Relaxed point defects in Hf12ZrN7 (R-3)

Each is one defect in a periodic cell, named by the atoms that it adds and removes. Nearby atoms may have rearranged, and its site needn't be the most stable one. Unless it was free, the lattice is the bulk crystal's, which may come from another functional.

One interstitial B atom (BHf48N28Zr4), relaxed in PBEsol with the lattice free:
81
Lattice="5.7509 -9.9192 0.0023 5.7378 9.9116 0.0072 -22.9774 13.2382 10.4528" pbc="T T T"
Zr 11.467 -0.004 0.013
Hf 8.409 0.772 0.033
Hf 5.343 1.566 0.034
Hf 2.205 2.239 0.021
Hf 7.431 3.829 0.016
Hf 4.428 4.506 0.019
Hf 6.582 6.872 0.042
N 5.755 -3.307 1.308
N -0.455 -1.791 1.325
N 1.757 0.511 1.324
N -1.347 1.275 1.323
N 7.066 2.032 1.293
N 3.952 2.777 1.283
N 6.168 5.087 1.298
Hf -2.691 2.547 2.549
Hf -0.883 -3.578 2.567
Hf 1.293 -1.217 2.585
Hf -1.71 -0.512 2.596
Hf 3.523 1.025 2.576
Hf 0.377 1.733 2.606
Zr 5.717 3.297 2.612
Hf -0.404 4.879 2.632
Hf -3.545 5.588 2.639
Hf 1.697 7.129 2.637
Hf -1.299 7.835 2.627
Hf 2.663 4.067 2.651
Hf 0.857 10.19 2.66
N 0.005 -0.025 3.915
N -6.211 1.507 3.921
N -3.996 3.837 3.923
N -7.095 4.573 3.93
N 1.324 5.331 3.902
N -1.779 6.117 3.892
N 0.442 8.399 3.907
Hf -6.589 -0.263 5.194
Hf -4.459 2.129 5.2
Hf -7.465 2.775 5.206
Hf -2.202 4.352 5.186
Hf -5.376 5.053 5.188
Hf -8.428 5.83 5.185
Zr -0.002 6.611 5.225
Hf -4.043 10.438 5.244
Hf -3.062 7.396 5.265
Hf -6.129 8.167 5.254
Hf -9.271 8.848 5.257
Hf -7.038 11.13 5.267
Hf -4.87 13.491 5.252
N -5.761 3.316 6.531
N -9.716 7.129 6.545
N -12.819 7.898 6.541
N -4.404 8.643 6.52
N -7.517 9.389 6.52
N -5.304 11.71 6.536
B -8.404 12.464 6.535
N -11.903 4.837 6.565
Hf -12.336 3.036 7.793
Hf -10.165 5.417 7.825
Hf -13.175 6.122 7.815
Hf -7.94 7.63 7.806
Hf -11.091 8.342 7.82
Hf -14.159 9.152 7.808
Zr -17.222 9.91 7.84
Hf -8.796 10.688 7.891
Hf -11.915 11.498 7.871
Hf -15.014 12.184 7.874
Hf -9.811 13.72 7.867
Hf -12.813 14.446 7.863
Hf -10.619 16.791 7.882
N -10.173 11.938 9.138
N -13.274 12.714 9.14
N -11.065 15.028 9.142
N -17.241 16.525 9.149
N -17.669 8.131 9.16
N -15.461 10.441 9.166
N -18.57 11.189 9.164
Hf -18.101 6.356 10.42
Hf -15.929 8.711 10.433
Hf -18.933 9.39 10.446
Hf -13.7 10.962 10.426
Hf -16.835 11.656 10.432
Hf -19.918 12.444 10.438
